Relaxed point defects in CaO (P63/mmc)

Each is one defect in a periodic cell, named by the atoms that it adds and removes. Nearby atoms may have rearranged, and its site needn't be the most stable one. Unless it was free, the lattice is the bulk crystal's, which may come from another functional.

Ca in place of one O atom (Ca37O35, charge +3, atomic moments summing to 0.3 μB), relaxed in r2SCAN:
72
Lattice="10.0446 0 0 5.0223 8.6989 0 0 0 11.3546" pbc="T T T"
Ca 5.018 2.878 0.043
Ca 11.702 2.889 0.03
Ca 13.372 5.806 0.043
Ca 11.682 8.677 0.014
Ca 8.303 2.885 0.051
Ca 6.671 5.785 0.091
Ca 10.015 5.823 0.061
Ca 15.021 8.647 0.051
Ca 8.376 8.661 0.061
O 1.644 0.955 1.345
O 10.02 3.845 1.345
O 4.997 0.953 1.384
O 8.351 0.955 1.372
O 3.312 3.845 1.353
O 6.674 3.823 1.413
O 11.695 6.75 1.385
O 4.974 6.768 1.412
O 8.369 6.765 1.421
Ca 3.348 1.904 2.789
Ca 6.668 1.91 2.847
Ca 10.003 1.908 2.801
Ca 5 4.819 2.833
Ca 8.349 4.823 2.84
Ca 11.694 4.845 2.789
Ca 6.677 7.718 2.84
Ca 13.359 7.718 2.847
Ca 10.023 7.72 2.874
O 3.36 3.872 4.234
O 1.637 0.947 4.258
O 4.995 0.961 4.293
O 8.368 0.964 4.308
O 10.009 3.842 4.259
O 6.666 3.856 4.289
O 4.999 6.744 4.288
O 8.343 6.749 4.297
O 11.701 6.744 4.293
Ca 1.724 2.927 5.379
Ca 8.277 2.927 5.594
Ca 5 8.603 5.594
Ca 5.005 2.886 5.655
Ca 6.678 5.788 5.656
Ca 10.019 5.788 5.651
Ca 13.373 5.791 5.655
Ca 8.349 8.681 5.651
Ca 11.696 8.685 5.673
O 3.256 1.936 7.03
O 11.677 4.75 7.029
O 6.698 1.936 7.074
O 5.051 4.849 7.084
O 8.32 4.821 7.087
O 6.661 7.693 7.087
O 10.005 7.709 7.08
O 13.396 7.731 7.074
Ca 11.713 2.896 8.205
Ca 5.004 0.95 8.496
Ca 6.691 3.848 8.516
Ca 5.004 6.771 8.516
Ca 8.345 6.751 8.511
Ca 11.695 6.759 8.496
Ca 8.256 0.9 8.573
Ca 1.753 0.52 8.695
Ca 3.71 4.075 8.652
Ca 9.698 4.157 8.695
O 10.09 1.958 9.643
O 3.268 1.969 9.85
O 11.709 4.744 9.849
O 10 7.707 9.944
O 6.662 1.922 9.961
O 5.086 4.869 10.041
O 13.366 7.708 9.961
O 8.265 4.87 10.052
O 6.676 7.622 10.052
